Relaxed structures: Fd-3m CoCr2O4(100) on P4/nmm BiOI(001)

1 cell of CoCr2O4(100) on 2 of BiOI(001), with [01-1] along [110]; the film is strained by −3.8% and −3.8% in the plane and +4.7% along its normal. The learned potential PET-MAD placed the film on the substrate, for up to three pairs of terminations. DFT then relaxed up to 6 Å on each side of the interface, with the rest of the substrate held and the rest of the film rigid, and the same atoms of each slab alone.

The interface (8 Bi, 9 Co, 18 Cr, 8 I and 44 O atoms), relaxed in r2SCAN+rVV10:
87
Lattice="3.9947 3.9947 0 -3.9947 3.9947 0 0 0 51.2" pbc="T T F"
I -1.999 3.998 6.831
I 1.996 3.998 6.831
Bi -0.003 1.995 8.689
Bi -0.003 5.989 8.689
O 0 0 9.907
O 0 3.994 9.907
O -1.998 5.99 9.906
O 1.997 5.99 9.906
Bi -1.997 3.995 11.126
Bi 1.997 3.995 11.126
I 0 1.997 12.969
I 0 5.992 12.969
I -1.997 3.995 16.071
I 1.997 3.995 16.071
Bi 0 1.997 17.914
Bi 0 5.992 17.914
O -2.004 2.017 19.138
O 2.007 2.019 19.133
O 0.003 4.017 19.144
O 3.994 3.994 19.129
Bi 2.003 3.973 20.347
Bi -1.999 3.962 20.373
I -0.023 2.101 22.15
I 0.038 6.004 22.219
O -2.328 4.31 24.186
O 2.507 3.782 24.532
Cr 0.233 7.373 24.678
Co -1.176 4.891 25.453
O -1.82 2.045 26.3
Cr 2.095 4.111 26.363
O 0.064 0.139 26.456
Cr 0.048 2.087 26.55
O 0.127 4.051 26.571
O 2.01 2.151 26.671
Co -2.837 3.022 27.585
O 2.01 4.078 28.448
O 0.123 2.181 28.469
Cr 2.079 2.134 28.635
Cr 0.085 4.132 28.622
O -1.86 4.174 28.804
O 0.025 6.065 28.809
Co -0.933 1.101 29.701
O 0.04 4.189 30.636
O -1.863 6.049 30.636
Cr -1.911 4.121 30.779
Cr 0.087 6.118 30.779
O -1.957 2.193 30.923
O -3.86 4.052 30.922
Co 1.085 3.121 31.866
O -1.98 4.073 32.808
O 0.156 6.165 32.81
Cr 0.087 0.125 32.951
Cr -1.91 2.123 32.952
O 0.017 2.075 33.094
O 2.153 4.168 33.094
Co -0.914 5.119 34.038
O 0.04 0.195 34.98
O -1.863 2.054 34.98
Cr 0.087 2.123 35.123
Cr 2.084 4.121 35.123
O 2.038 2.193 35.267
O 0.134 4.052 35.267
Co -2.91 3.121 36.21
O 0.156 2.17 37.154
O 2.015 4.073 37.152
Cr 2.084 2.123 37.297
Cr 0.087 4.12 37.295
O -1.842 4.168 37.439
O 0.017 6.07 37.439
Co -0.971 1.181 38.377
O 0.028 4.176 39.322
O -1.852 6.038 39.344
O -3.843 4.084 39.539
Cr -1.895 4.097 39.459
Cr 0.102 6.108 39.482
O -1.988 2.211 39.646
Co 0.988 3.059 40.573
Cr -0.002 0.239 41.429
O 0.095 6.262 41.483
O -2.049 4.11 41.642
O -0.091 2.054 41.826
O 2.116 4.131 41.778
Cr -1.99 2.183 41.97
Co -1.23 5.496 42.704
Cr 1.83 4.029 43.728
O 1.551 5.751 43.778
O 2.176 2.412 44.205

The strained slab of Fd-3m CoCr2O4(100) alone (9 Co, 18 Cr and 36 O atoms), relaxed in r2SCAN+rVV10:
63
Lattice="3.9947 3.9947 0 -3.9947 3.9947 0 0 0 33.6" pbc="T T F"
O -2.013 4.164 7.007
O 2.927 3.151 7.426
Cr 0.72 7.222 7.764
Co -1.037 5.246 8.058
O -1.88 2.067 8.929
Cr 2.16 4.046 9.102
O 0.101 0.229 9.298
Cr 0.029 2.159 9.311
O 0.138 4.109 9.273
O 1.962 2.164 9.502
Co -2.769 3.049 10.373
O 0.1 2.256 11.234
O 2.019 4.147 11.174
Cr 2.07 2.188 11.416
Cr 0.095 4.203 11.35
O -1.846 4.229 11.578
O 0.029 6.127 11.567
Co -0.913 1.134 12.461
O 0.07 4.229 13.4
O -1.833 6.088 13.4
Cr -1.881 4.16 13.543
Cr 0.116 6.158 13.543
O -1.927 2.233 13.687
O -3.831 4.092 13.686
Co 1.115 3.161 14.63
O -1.95 4.113 15.572
O 0.186 6.205 15.574
Cr 0.116 0.165 15.715
Cr -1.881 2.163 15.716
O 0.047 2.115 15.858
O 2.183 4.208 15.858
Co -0.884 5.159 16.802
O 0.07 0.234 17.744
O -1.833 2.094 17.744
Cr 0.116 2.163 17.888
Cr 2.114 4.16 17.887
O 2.068 2.233 18.032
O 0.164 4.092 18.031
Co -2.88 3.161 18.974
O 0.186 2.21 19.918
O 2.044 4.113 19.916
Cr 2.114 2.163 20.061
Cr 0.116 4.16 20.059
O -1.812 4.208 20.203
O 0.047 6.11 20.203
Co -0.941 1.22 21.141
O 0.058 4.216 22.086
O -1.822 6.078 22.108
Cr -1.865 4.136 22.223
Cr 0.131 6.148 22.246
O -3.813 4.124 22.303
O -1.958 2.251 22.41
Co 1.018 3.099 23.337
Cr 0.028 0.279 24.193
O 0.125 6.302 24.247
O -2.019 4.15 24.406
O 2.146 4.17 24.542
O -0.061 2.093 24.59
Cr -1.961 2.223 24.734
Co -1.2 5.536 25.468
Cr 1.859 4.069 26.492
O 1.581 5.791 26.542
O 2.206 2.452 26.969

The interface (8 Bi, 9 Co, 18 Cr, 8 I and 44 O atoms), relaxed in r2SCAN+rVV10:
87
Lattice="3.9947 3.9947 0 -3.9947 3.9947 0 0 0 51.2" pbc="T T F"
I -1.999 3.998 6.808
I 1.996 3.998 6.808
Bi -0.003 1.995 8.666
Bi -0.003 5.989 8.666
O 0 0 9.883
O 0 3.994 9.883
O -1.998 5.99 9.883
O 1.997 5.99 9.883
Bi -1.997 3.995 11.103
Bi 1.997 3.995 11.103
I 0 1.997 12.946
I 0 5.992 12.946
I -1.997 3.995 16.047
I 1.997 3.995 16.047
Bi 0 1.997 17.89
Bi 0 5.992 17.89
O -1.994 1.997 19.103
O 1.988 1.995 19.122
O -0.006 3.988 19.106
O 3.989 3.996 19.116
Bi -1.979 3.986 20.314
Bi 2.023 3.999 20.354
I 0.048 1.921 22.137
I -0.082 6.056 22.116
O 1.715 4.326 23.973
O -1.38 3.551 24.375
Cr -1.378 1.715 24.644
Co 0.55 3.462 25.033
O -0.252 0.313 25.877
Cr -2.25 4.253 26.042
O 1.677 2.28 26.224
O 1.575 6.297 26.195
Cr -0.36 6.394 26.234
O -0.362 4.463 26.446
Co 2.74 5.204 27.306
O -2.352 4.409 28.118
O -0.459 6.332 28.161
Cr 1.587 2.343 28.287
Cr -0.399 4.362 28.355
O -0.339 2.406 28.501
O 1.555 4.287 28.514
Co -3.351 3.36 29.397
O 1.566 2.402 30.335
O -0.337 4.261 30.336
Cr -0.385 2.333 30.479
Cr 1.613 4.331 30.479
O 3.564 4.401 30.623
O 1.66 6.26 30.622
Co -1.384 5.329 31.565
O -0.454 2.286 32.508
O 1.682 4.378 32.509
Cr 3.61 4.33 32.652
Cr 1.612 6.327 32.651
O -2.451 4.283 32.794
O -0.316 6.375 32.794
Co 0.612 3.332 33.737
O 3.658 4.261 34.68
O 1.566 6.397 34.68
Cr -2.382 4.331 34.823
Cr -0.385 6.328 34.823
O 1.66 2.265 34.966
O -0.431 4.401 34.967
Co 2.611 5.329 35.909
O -2.313 4.378 36.854
O -0.454 6.281 36.852
Cr 1.613 2.333 36.995
Cr -0.384 4.33 36.996
O -0.316 2.381 37.138
O 1.543 4.283 37.138
Co 0.564 7.375 38.079
O 1.557 2.391 39.026
O -0.331 4.252 39.031
Cr -0.357 2.31 39.165
Cr 1.62 4.343 39.164
O -2.292 2.329 39.256
O 3.541 4.416 39.35
Co -1.498 5.221 40.263
O 1.595 4.485 41.11
Cr -2.417 2.454 41.169
O -0.509 2.281 41.429
O -0.32 6.311 41.419
O -2.602 4.275 41.595
Cr 3.462 4.312 41.596
Co 0.612 3.542 42.555
O 2.554 3.623 43.32
Cr -0.866 5.953 43.253
O -0.363 4.449 43.88

The strained slab of Fd-3m CoCr2O4(100) alone (9 Co, 18 Cr and 36 O atoms), relaxed in r2SCAN+rVV10:
63
Lattice="3.9947 3.9947 0 -3.9947 3.9947 0 0 0 33.6" pbc="T T F"
O -0.55 2.039 7.026
O 0.374 5.048 7.434
Cr 2.16 5.125 7.779
Co 0.401 3.156 8.064
O 3.545 3.983 8.934
Cr -0.405 5.963 9.105
O 1.568 2.037 9.279
Cr -2.539 4.076 9.312
O 1.531 6.135 9.304
O -0.611 4.08 9.5
Co 2.651 4.965 10.379
O -2.481 4.184 11.235
O -0.561 6.074 11.175
Cr 1.508 2.138 11.35
Cr -0.512 4.118 11.417
O -0.434 2.165 11.58
O 1.442 4.062 11.569
Co 0.488 7.069 12.463
O 1.468 2.177 13.401
O -0.435 4.036 13.401
Cr -0.482 2.108 13.544
Cr 1.515 4.106 13.544
O 3.466 4.175 13.688
O 1.563 6.034 13.687
Co -1.481 5.104 14.631
O -0.552 2.061 15.573
O 1.585 4.153 15.575
Cr 3.513 4.105 15.717
Cr 1.515 6.102 15.716
O -2.549 4.058 15.859
O -0.413 6.15 15.86
Co 0.515 3.107 16.803
O 3.56 4.036 17.745
O 1.469 6.172 17.745
Cr -2.48 4.106 17.889
Cr -0.482 6.103 17.889
O 1.563 2.039 18.032
O -0.528 4.175 18.033
Co 2.514 5.104 18.975
O -2.41 4.153 19.919
O -0.552 6.056 19.918
Cr 1.515 2.107 20.06
Cr -0.482 4.105 20.062
O -0.413 2.155 20.204
O 1.446 4.058 20.204
Co 0.467 7.15 21.144
O 1.459 2.166 22.092
O -0.428 4.026 22.096
Cr -0.455 2.085 22.23
Cr 1.522 4.117 22.229
O 1.606 6.099 22.321
O 3.443 4.191 22.416
Co -1.596 4.995 23.328
O 1.497 4.26 24.175
Cr 1.48 6.223 24.235
O -0.607 2.056 24.494
O -0.418 6.086 24.485
O -2.7 4.05 24.661
Cr 3.365 4.087 24.662
Co 0.515 3.317 25.62
Cr -0.964 5.728 26.319
O 2.456 3.397 26.386
O -0.46 4.224 26.946
